Relaxed point defects in MgCdZn2Te4 (I-42m)

Each is one defect in a periodic cell, named by the atoms that it adds and removes. Nearby atoms may have rearranged, and its site needn't be the most stable one. Unless it was free, the lattice is the bulk crystal's, which may come from another functional.

Zn in place of one Te atom (Cd6Mg6Te23Zn13, charge -3, atomic moments summing to 0.4 μB), relaxed in r2SCAN+rVV10:
48
Lattice="3.1244 -9.3733 -6.342 3.1244 9.3733 -6.342 9.3733 -3.1244 6.342" pbc="T T T"
Zn 8.842 -0.389 -10.103
Zn 6.251 2.919 -9.694
Zn 6.196 -3.072 -9.527
Te 4.641 -4.642 -8.115
Te 7.821 -1.719 -7.952
Te 4.573 1.58 -7.969
Cd 5.708 -6.741 -6.402
Cd 6.244 -0.018 -6.384
Mg 3.102 3.162 -6.296
Mg 9.351 -3.224 -6.25
Mg 3.727 -8.935 -5.913
Te 7.696 -4.802 -4.751
Te 14.215 -4.491 -4.714
Te 4.658 -1.612 -4.66
Te 10.945 -1.566 -4.682
Te 7.878 1.6 -4.717
Te 4.697 4.748 -4.678
Zn 5.013 -7.568 -4.094
Zn 9.225 -6.286 -3.18
Zn 6.258 -3.225 -3.195
Zn 12.512 -3.135 -3.182
Zn 3.151 -0.009 -3.157
Zn 9.398 0.004 -3.202
Zn 6.289 3.157 -3.234
Te 7.64 -7.901 -1.848
Te 10.915 -4.742 -1.756
Te 4.737 1.611 -1.769
Te 4.651 -4.677 -1.685
Te 7.787 -1.538 -1.742
Te 10.958 1.584 -1.692
Te 7.83 4.712 -1.692
Te 1.519 -1.421 -1.613
Te 11.09 -11.01 -1.519
Cd 9.364 -9.241 -0.109
Mg 6.31 -6.235 -0.122
Mg 6.22 0.033 -0.051
Mg 12.47 -6.288 -0.028
Cd 9.392 -3.113 -0.029
Cd 3.233 -2.992 -0.01
Cd 9.444 3.205 0.082
Te 10.931 -7.762 1.736
Te 7.816 -4.718 1.68
Te 10.929 -1.528 1.719
Te 7.778 1.559 1.673
Te 4.876 -1.563 1.759
Zn 9.441 -6.171 3.206
Zn 9.284 -0.007 3.224
Zn 6.398 -3.102 3.267

One interstitial Zn atom (Cd16Mg16Te64Zn33, charge +2), relaxed in r2SCAN+rVV10:
129
Lattice="12.4977 12.4977 0 -12.4977 12.4977 0 0 12.4977 12.6841" pbc="T T T"
Te -1.555 4.705 1.676
Te -4.71 7.786 1.685
Te 1.512 7.807 1.667
Te -7.788 10.94 1.677
Te -1.544 10.952 1.681
Te 4.685 10.984 1.661
Te -10.96 14.031 1.701
Te -4.689 14.008 1.664
Te 1.542 14.04 1.685
Te 7.79 14.052 1.681
Te -7.822 17.171 1.661
Te -1.517 17.185 1.662
Te 4.71 17.206 1.682
Te -4.686 20.316 1.67
Te 1.554 20.282 1.683
Te -1.539 23.451 1.695
Zn 2.961 6.224 3.146
Zn 9.373 12.528 3.137
Zn -6.273 15.454 3.144
Zn 12.462 15.62 3.139
Zn -6.25 18.728 3.125
Zn -2.966 18.764 3.146
Zn 0.034 21.864 3.141
Zn 3.129 24.956 3.142
Zn -3.135 6.246 3.155
Zn -0.027 9.377 3.172
Zn 6.259 9.537 3.15
Zn -3.117 12.469 3.171
Zn 3.119 12.524 3.172
Zn 0.025 15.616 3.171
Zn 6.248 15.632 3.157
Zn 3.14 18.744 3.16
Zn 6.249 21.854 3.159
Te -1.589 7.826 4.628
Te -4.667 10.905 4.624
Te 1.595 10.905 4.62
Te -1.586 14.084 4.624
Te 4.671 14.089 4.628
Te -4.671 17.164 4.609
Te 1.592 17.166 4.623
Te 7.837 17.16 4.623
Te -7.818 20.311 4.613
Te 4.667 20.329 4.631
Te -4.64 23.444 4.649
Te 1.581 23.413 4.623
Te -1.573 26.566 4.625
Te -7.855 14.044 4.658
Te -10.947 17.133 4.652
Te -1.55 20.352 4.655
Mg -3.128 9.368 6.322
Cd 0.002 12.486 6.318
Cd 6.244 12.525 6.334
Mg 3.128 15.625 6.321
Mg 9.375 15.62 6.311
Cd 0.033 18.732 6.334
Cd 6.251 18.737 6.31
Cd 12.461 18.74 6.334
Mg -3.101 21.895 6.34
Mg 3.127 21.868 6.318
Cd 6.254 24.949 6.336
Cd 0.002 24.983 6.331
Mg 3.102 28.093 6.343
Mg 3.07 9.424 6.391
Mg -3.064 15.557 6.399
Cd -6.241 18.732 6.504
Te -1.582 10.909 8.012
Te -4.684 14.071 8.021
Te 1.583 14.077 8.005
Te -1.58 17.179 8.023
Te 4.669 17.165 8.015
Te -10.916 20.307 8.017
Te 1.586 20.34 8.022
Te 7.829 20.323 8.012
Te -7.815 23.411 8.019
Te -1.575 23.418 8.042
Te 4.651 23.404 8.031
Te -4.651 26.581 8.021
Te 1.575 26.564 8.037
Te -1.588 29.64 8.028
Te -7.869 17.121 8.057
Te -4.627 20.366 8.052
Zn 0.01 9.382 9.475
Zn -3.108 12.497 9.478
Zn 3.107 12.483 9.471
Zn -0.004 15.604 9.474
Zn 6.256 15.631 9.46
Zn -3.113 18.735 9.524
Zn 3.134 18.748 9.462
Zn 9.361 18.737 9.461
Zn -6.255 21.878 9.523
Zn 0.008 21.869 9.506
Zn 6.249 21.859 9.464
Zn -3.122 24.998 9.504
Zn 3.124 24.986 9.508
Zn 0 28.112 9.504
Zn 6.261 28.105 9.525
Zn 3.117 31.249 9.524
Te 1.522 17.238 10.941
Te 4.693 20.303 10.949
Te 7.762 23.47 10.946
Te -7.745 26.502 10.929
Te -1.51 32.738 10.933
Te -1.538 14.037 10.96
Te -4.706 17.204 10.973
Te -7.783 20.282 10.969
Te -1.537 20.291 10.969
Te -10.951 23.448 10.964
Te -4.694 23.447 10.972
Te 1.537 23.458 10.978
Te -1.532 26.528 10.971
Te 4.706 26.532 10.97
Te -4.693 29.687 10.956
Te 1.549 29.688 10.973
Cd 2.973 15.446 12.478
Cd 9.527 21.996 12.494
Mg 6.245 18.746 12.563
Mg 0.001 12.493 12.65
Cd -3.122 15.611 12.658
Mg -6.246 18.743 12.675
Mg -0.027 18.738 12.669
Cd -9.371 21.859 12.661
Cd -3.127 21.853 12.675
Cd 3.114 21.871 12.655
Mg -6.249 24.959 12.667
Mg 0.001 24.994 12.678
Mg 6.259 25.021 12.669
Cd -3.114 28.1 12.653
Cd 3.136 28.113 12.677
Mg 0.036 31.241 12.669

One interstitial Cd atom (Cd17Mg16Te64Zn32, charge +2), relaxed in r2SCAN+rVV10:
129
Lattice="12.4977 12.4977 0 -12.4977 12.4977 0 0 12.4977 12.6841" pbc="T T T"
Mg -0.005 0.032 0.003
Cd -3.126 3.135 0.007
Cd 3.078 3.126 0.009
Mg -6.232 6.253 0.002
Mg -0.018 6.253 0.002
Mg 6.088 6.261 0.006
Cd -9.334 9.362 0.008
Cd -3.125 9.353 0.001
Cd 3.08 9.367 0
Mg -6.246 12.47 0.008
Mg -0.01 12.476 0
Mg 6.257 12.527 0.001
Cd -3.128 15.473 0.005
Cd -3.131 18.766 0.004
Te -1.544 4.712 1.705
Te -4.709 7.793 1.707
Te 1.522 7.792 1.705
Te -7.789 10.959 1.713
Te -1.547 10.951 1.696
Te 4.675 10.985 1.668
Te -10.965 14.038 1.717
Te -4.736 14.021 1.734
Te 1.559 14.03 1.667
Te 7.785 14.053 1.704
Te -7.826 17.184 1.723
Te -1.497 17.186 1.723
Te 4.719 17.215 1.697
Te -4.766 20.33 1.733
Te 1.569 20.315 1.728
Te -1.52 23.48 1.727
Zn -3.125 6.253 3.166
Zn 3.089 6.252 3.169
Zn -6.238 9.372 3.175
Zn -0.01 9.377 3.175
Zn -9.372 12.502 3.175
Zn -3.117 12.471 3.173
Zn 3.118 12.51 3.187
Zn 9.364 12.531 3.17
Zn -6.273 15.616 3.189
Zn 6.244 15.629 3.175
Zn 12.489 15.629 3.174
Zn 3.164 18.755 3.173
Zn 0.015 21.885 3.19
Zn 6.075 9.544 3.323
Zn 0.155 15.471 3.32
Zn -3.129 18.758 3.286
Te -1.585 7.837 4.641
Te -4.662 10.918 4.648
Te 1.581 10.922 4.641
Te -10.915 17.16 4.647
Te 7.834 17.165 4.634
Te 1.589 23.42 4.648
Te -7.834 14.077 4.657
Te -1.6 14.08 4.658
Te 4.663 14.088 4.651
Te -4.68 17.155 4.654
Te 1.592 17.195 4.653
Te -7.842 20.309 4.661
Te 4.676 20.339 4.657
Te -1.573 20.351 4.663
Te -4.655 23.426 4.654
Te -1.583 26.578 4.65
Cd -0.012 6.246 6.315
Mg -3.12 9.371 6.324
Mg 3.119 9.394 6.345
Cd 0.018 12.499 6.343
Cd 6.225 12.499 6.348
Mg -9.375 15.624 6.345
Mg 3.122 15.62 6.347
Mg 9.365 15.628 6.32
Cd 6.257 18.733 6.321
Mg 3.124 21.873 6.343
Cd -0.006 24.986 6.344
Cd 6.252 24.989 6.345
Mg -3.122 15.635 6.365
Cd -6.237 18.746 6.374
Cd -0.012 18.742 6.372
Mg -3.133 21.873 6.369
Te -1.599 10.927 8.034
Te -4.664 14.081 8.035
Te 1.58 14.086 8.041
Te -7.827 17.156 8.04
Te 4.658 17.187 8.044
Te -10.909 20.306 8.032
Te 1.578 20.34 8.036
Te 7.819 20.343 8.028
Te -7.836 23.416 8.047
Te -1.589 23.417 8.046
Te 4.662 23.416 8.039
Te -4.656 26.578 8.036
Te 1.587 26.569 8.032
Te -1.57 29.643 8.03
Te -1.589 17.166 8.054
Te -4.666 20.335 8.052
Zn 0.157 9.534 9.37
Zn 6.092 15.469 9.389
Zn 9.37 18.739 9.399
Zn -3.116 12.532 9.516
Zn 3.118 12.499 9.502
Zn -6.234 15.625 9.514
Zn -0.006 15.626 9.514
Zn -9.336 18.743 9.516
Zn -3.126 18.747 9.524
Zn 3.086 18.747 9.518
Zn -6.25 21.872 9.516
Zn -0.005 21.871 9.516
Zn 6.232 21.879 9.5
Zn -3.139 24.97 9.521
Zn 3.125 24.991 9.514
Zn 0.02 28.102 9.497
Te -1.542 14.053 10.99
Te -4.706 17.207 10.987
Te 1.525 17.21 10.991
Te -7.777 20.286 10.986
Te -1.54 20.291 10.98
Te 4.672 20.318 10.959
Te -4.71 23.446 10.995
Te -10.934 23.473 11.023
Te 1.535 23.462 10.981
Te 7.77 23.478 10.959
Te -7.819 26.517 11.024
Te -1.521 26.52 10.957
Te 4.718 26.533 10.971
Te -4.759 29.682 10.972
Te 1.577 29.674 10.96
Te -1.485 32.811 10.95
Cd 9.38 22.016 12.681
Cd 3.171 28.118 12.68
Mg 0.159 31.243 12.683

One Mg vacancy (Cd16Mg15Te64Zn32, charge -2), relaxed in r2SCAN+rVV10:
127
Lattice="12.4977 12.4977 0 -12.4977 12.4977 0 0 12.4977 12.6841" pbc="T T T"
Mg 6.248 6.249 0.001
Cd 3.137 9.359 0.004
Cd -3.132 15.627 0.003
Mg 0.002 18.796 -0.001
Cd -9.474 15.514 0.077
Cd -3.023 21.964 0.084
Te -1.359 23.624 1.541
Te -11.123 13.862 1.555
Te -1.537 4.675 1.691
Te -4.708 7.788 1.711
Te 1.539 7.782 1.694
Te -7.819 10.955 1.691
Te -1.544 10.955 1.691
Te 4.721 10.962 1.689
Te -4.72 14.038 1.693
Te 1.543 14.043 1.698
Te 7.828 14.038 1.7
Te -7.808 17.188 1.668
Te -1.54 17.221 1.688
Te 4.711 17.209 1.706
Te -4.693 20.305 1.673
Te 1.539 20.324 1.702
Zn -9.458 12.583 3.082
Zn -12.398 15.531 3.081
Zn -0.096 21.962 3.092
Zn -3.018 24.903 3.084
Zn -3.094 6.226 3.154
Zn -6.268 9.396 3.155
Zn 0.003 9.366 3.172
Zn -3.13 12.502 3.17
Zn 3.136 12.495 3.171
Zn -6.272 15.627 3.168
Zn -0.005 15.633 3.17
Zn 6.273 15.596 3.153
Zn -9.364 18.727 3.168
Zn -3.131 18.766 3.168
Zn 3.102 18.771 3.153
Zn -6.226 21.867 3.17
Te -4.663 10.916 4.645
Te 1.585 10.917 4.644
Te -7.847 14.08 4.631
Te -1.581 14.082 4.647
Te -10.911 17.15 4.627
Te -4.668 17.166 4.633
Te 1.585 17.167 4.644
Te 7.841 17.16 4.639
Te -7.827 20.33 4.638
Te -1.583 20.344 4.633
Te 4.667 20.333 4.646
Te -4.642 23.418 4.624
Te 1.586 23.414 4.618
Te -1.571 26.58 4.619
Te -1.579 7.831 4.651
Te 4.67 14.082 4.651
Cd -6.251 12.516 6.339
Mg -9.366 15.629 6.332
Mg -3.132 15.631 6.345
Cd -12.469 18.738 6.341
Cd -6.249 18.741 6.339
Cd -0.028 18.738 6.341
Cd 6.251 18.737 6.342
Mg -9.365 21.866 6.346
Mg -3.131 21.868 6.332
Mg 3.108 21.891 6.326
Cd -6.247 24.96 6.34
Cd 0.005 24.991 6.301
Mg -3.1 28.102 6.324
Mg -3.103 9.394 6.358
Cd -0.001 12.491 6.378
Mg 3.105 15.604 6.356
Te -4.655 14.083 8.045
Te -7.832 17.166 8.045
Te 4.66 17.16 8.043
Te -10.914 20.346 8.049
Te -4.669 20.331 8.039
Te 1.58 20.329 8.03
Te 7.836 20.334 8.037
Te -1.582 23.416 8.033
Te 4.667 23.413 8.041
Te -4.666 26.579 8.03
Te 1.583 26.581 8.034
Te -1.584 29.664 8.039
Te -1.579 10.914 8.065
Te 1.579 14.079 8.058
Te -1.588 17.15 8.053
Te -7.851 23.415 8.055
Zn -6.228 15.63 9.513
Zn -3.133 18.729 9.512
Zn 3.096 18.725 9.528
Zn -9.367 18.767 9.513
Zn -6.269 21.866 9.512
Zn -0.002 21.867 9.509
Zn 6.276 21.895 9.53
Zn -3.13 24.994 9.509
Zn 3.133 25 9.512
Zn -6.269 28.093 9.527
Zn 0.007 28.131 9.512
Zn -3.099 31.269 9.53
Zn -3.036 12.59 9.586
Zn -0.096 15.527 9.592
Zn -12.396 21.961 9.597
Zn -9.475 24.899 9.595
Te -4.692 17.193 11.011
Te 1.537 17.171 10.985
Te -7.806 20.306 11.007
Te -1.538 20.281 10.985
Te 4.711 20.286 10.971
Te -4.715 23.458 10.989
Te 1.546 23.453 10.99
Te 7.829 23.456 10.986
Te -7.824 26.534 10.979
Te -1.54 26.542 10.984
Te 4.722 26.537 10.989
Te -4.708 29.706 10.976
Te 1.543 29.718 10.995
Te -1.537 32.822 10.982
Te -1.376 13.865 11.12
Te -11.134 23.627 11.143
Cd -3.025 15.519 12.597
Cd -9.474 21.964 12.6
Mg 0.001 18.71 12.68
Mg -6.249 18.75 12.68
Cd -3.134 21.857 12.677
Mg -6.29 24.998 12.678
Mg 0.001 24.998 12.683
Mg 6.297 24.999 12.683
Cd 3.135 28.124 12.68

One Zn vacancy (Cd16Mg16Te64Zn31, charge -2), relaxed in r2SCAN+rVV10:
127
Lattice="12.4977 12.4977 0 -12.4977 12.4977 0 0 12.4977 12.6841" pbc="T T T"
Cd 3.101 9.354 0.018
Mg 6.264 12.523 0.011
Mg -6.268 18.727 0.013
Cd -3.103 21.882 0.015
Cd -3.064 3.228 0.075
Mg -0.083 6.195 0.075
Mg -12.418 12.559 0.075
Cd -9.448 15.506 0.084
Te -4.719 7.801 1.697
Te 1.541 7.768 1.713
Te -7.787 10.952 1.695
Te -1.538 10.954 1.69
Te 4.71 10.963 1.688
Te -4.714 14.038 1.699
Te 1.541 14.041 1.694
Te 7.805 14.049 1.695
Te -7.814 17.2 1.691
Te -1.546 17.206 1.691
Te 4.71 17.209 1.691
Te -4.713 20.286 1.692
Te 1.534 20.29 1.699
Te -1.544 23.479 1.705
Te -1.46 4.632 1.805
Te -11.06 14.12 1.824
Zn -3.06 6.214 3.065
Zn -9.441 12.542 3.068
Zn -0.001 9.342 3.174
Zn -6.25 9.375 3.162
Zn -3.127 12.489 3.164
Zn 3.137 12.502 3.176
Zn -6.286 15.625 3.167
Zn 0.001 15.624 3.171
Zn 6.288 15.631 3.168
Zn -3.132 18.753 3.176
Zn 3.129 18.751 3.167
Zn -6.247 21.875 3.179
Zn 0.001 21.906 3.174
Zn -9.414 18.682 3.273
Zn -3.079 25.065 3.267
Te -10.986 17.069 4.523
Te -1.494 26.673 4.519
Te -1.578 7.817 4.649
Te -4.661 10.913 4.648
Te 1.588 10.917 4.642
Te -7.855 14.08 4.634
Te 4.674 14.095 4.648
Te -4.67 17.161 4.643
Te 1.584 17.166 4.648
Te 7.864 17.172 4.63
Te -7.823 20.341 4.644
Te -1.584 20.336 4.648
Te -4.669 23.413 4.638
Te 1.58 23.43 4.644
Te -1.582 14.081 4.65
Te 4.665 20.333 4.653
Mg -3.104 9.362 6.331
Cd -6.264 12.515 6.325
Mg -3.128 15.63 6.35
Mg -9.431 15.702 6.265
Cd -12.396 18.665 6.255
Cd -6.263 18.744 6.344
Cd 6.266 18.718 6.326
Mg -9.372 21.862 6.344
Mg -3.128 21.888 6.345
Mg 3.103 21.888 6.328
Cd -6.238 24.991 6.344
Cd -0.109 25.056 6.258
Mg -3.06 28.039 6.26
Cd 0.008 12.488 6.352
Mg 3.127 15.621 6.353
Cd -0.01 18.745 6.353
Te -4.661 14.077 8.044
Te -7.841 17.152 8.033
Te -10.93 20.328 8.028
Te -4.666 20.332 8.036
Te 1.589 20.328 8.043
Te 7.831 20.333 8.035
Te -7.838 23.417 8.041
Te -1.573 23.415 8.041
Te 4.663 23.413 8.037
Te -4.657 26.596 8.027
Te 1.577 26.577 7.99
Te -1.58 29.663 7.997
Te -1.589 10.918 8.05
Te 1.579 14.088 8.051
Te -1.582 17.158 8.057
Te 4.661 17.171 8.052
Zn -3.101 12.519 9.549
Zn -6.247 15.631 9.508
Zn 3.103 18.729 9.547
Zn -9.377 18.751 9.493
Zn -3.127 18.75 9.526
Zn -12.486 21.871 9.513
Zn -6.253 21.873 9.511
Zn -0.001 21.871 9.513
Zn 6.247 21.874 9.513
Zn -9.373 24.994 9.529
Zn -3.127 24.996 9.497
Zn 3.105 25.018 9.476
Zn -6.243 28.113 9.511
Zn 0.005 28.12 9.458
Zn -3.106 31.226 9.482
Zn 0.004 15.623 9.568
Te -1.542 14.048 11.03
Te -4.71 17.201 10.986
Te 1.544 17.204 11.036
Te -7.795 20.287 10.979
Te -1.527 20.285 10.988
Te 4.708 20.291 10.988
Te -10.969 23.462 10.996
Te -4.708 23.46 10.985
Te 1.55 23.462 10.98
Te 7.79 23.458 10.992
Te -1.534 26.543 10.968
Te 4.708 26.534 10.973
Te -7.792 26.552 10.984
Te -4.704 29.712 10.983
Te 1.537 29.703 10.974
Te -1.544 32.784 10.976
Mg -6.241 18.756 12.677
Cd -9.374 21.875 12.681
Cd -3.127 21.857 12.677
Mg -6.264 24.996 12.677
Mg -0.005 24.996 12.671
Cd -3.131 28.104 12.673
Cd 3.129 28.123 12.671
Mg 0.002 31.248 12.674

One Cd vacancy (Cd15Mg16Te64Zn32, charge -2), relaxed in r2SCAN+rVV10:
127
Lattice="12.4977 12.4977 0 -12.4977 12.4977 0 0 12.4977 12.6841" pbc="T T T"
Cd -9.401 15.586 0.018
Cd 9.365 15.625 0.013
Cd -3.098 21.889 0.016
Cd 3.133 21.856 0.014
Mg -0.001 25 0.03
Te -1.539 4.698 1.707
Te -4.713 7.79 1.699
Te 1.539 7.787 1.698
Te -7.804 10.966 1.707
Te -1.544 10.957 1.682
Te 4.709 10.957 1.692
Te -10.969 14.03 1.731
Te -4.713 14.04 1.697
Te 1.541 14.041 1.691
Te 7.794 14.036 1.708
Te -7.794 17.204 1.686
Te -1.542 17.21 1.692
Te 4.705 17.207 1.692
Te -4.707 20.29 1.694
Te 1.53 20.302 1.712
Te -1.533 23.466 1.721
Zn -0.011 9.367 3.166
Zn -3.131 12.489 3.165
Zn 3.135 12.507 3.167
Zn -6.276 15.606 3.183
Zn 0.007 15.632 3.167
Zn 6.257 15.627 3.167
Zn -9.387 18.722 3.182
Zn 9.369 18.733 3.167
Zn -3.106 18.772 3.184
Zn 3.127 18.761 3.165
Zn -6.225 21.887 3.184
Zn 6.231 21.869 3.166
Zn 0.098 21.963 3.264
Zn 3.031 24.891 3.263
Zn -3.039 25.097 3.254
Zn -0.103 28.031 3.263
Te -4.673 10.915 4.644
Te 1.586 10.915 4.638
Te -7.863 14.082 4.642
Te -1.583 14.083 4.643
Te -10.914 17.135 4.638
Te -4.667 17.166 4.63
Te 1.585 17.173 4.647
Te -7.829 20.328 4.636
Te -1.585 20.362 4.643
Te -4.634 23.412 4.636
Te -1.584 7.826 4.65
Te 4.675 14.082 4.653
Te 7.847 17.147 4.655
Te 4.649 20.346 4.66
Te 1.404 23.587 4.809
Te -1.419 26.405 4.796
Cd 0 12.492 6.341
Mg -3.131 15.632 6.339
Mg 3.132 15.632 6.341
Cd -6.249 18.739 6.349
Cd 6.247 18.739 6.331
Cd 0.001 18.789 6.339
Mg -9.366 21.866 6.34
Mg 9.366 21.867 6.339
Mg 3.034 21.962 6.264
Cd -6.201 24.99 6.341
Cd 6.201 24.988 6.335
Mg -3.036 28.031 6.262
Cd -0.003 31.194 6.339
Mg -3.031 21.968 6.413
Mg 3.03 28.028 6.41
Te -1.4 23.586 7.872
Te 1.414 26.403 7.878
Te -1.587 10.914 8.042
Te -4.677 14.08 8.024
Te 1.584 14.084 8.038
Te -7.853 17.146 8.02
Te -1.585 17.174 8.031
Te -10.917 20.323 8.026
Te 7.829 20.328 8.043
Te -4.649 20.35 8.014
Te 1.587 20.36 8.037
Te -7.825 23.414 8.032
Te 4.636 23.409 8.04
Te -4.634 26.581 8.036
Te -1.587 29.63 8.039
Te 4.667 17.165 8.051
Zn -0.098 21.959 9.417
Zn -3.028 24.893 9.414
Zn 3.032 25.088 9.415
Zn 0.099 28.027 9.414
Zn -0.007 15.634 9.513
Zn -3.133 18.761 9.511
Zn 3.107 18.77 9.498
Zn -12.487 21.864 9.515
Zn -6.231 21.87 9.511
Zn 6.227 21.885 9.497
Zn -9.365 24.987 9.515
Zn 9.361 25.005 9.513
Zn -6.221 28.102 9.498
Zn 6.231 28.12 9.507
Zn -3.11 31.218 9.498
Zn 3.124 31.229 9.509
Te -1.542 14.043 10.986
Te -4.712 17.206 10.98
Te 1.543 17.209 10.989
Te -7.788 20.288 10.974
Te -1.533 20.298 10.965
Te 4.709 20.289 10.986
Te -10.954 23.455 10.996
Te -4.691 23.464 10.97
Te 1.533 23.462 10.958
Te 7.788 23.455 10.987
Te -7.785 26.537 10.983
Te -1.529 26.527 10.95
Te 4.695 26.529 10.964
Te -4.703 29.7 10.994
Te 1.535 29.692 10.968
Te -1.539 32.781 10.981
Mg 0.002 24.997 12.648
Mg -6.251 18.749 12.678
Mg -0.02 18.747 12.682
Mg 6.25 18.747 12.682
Cd -3.132 21.857 12.663
Cd 3.1 21.888 12.664
Mg -6.247 24.977 12.681
Mg 6.245 25.016 12.678
Cd -3.096 28.086 12.664
Cd 3.128 28.118 12.66
Mg 0.02 31.244 12.68
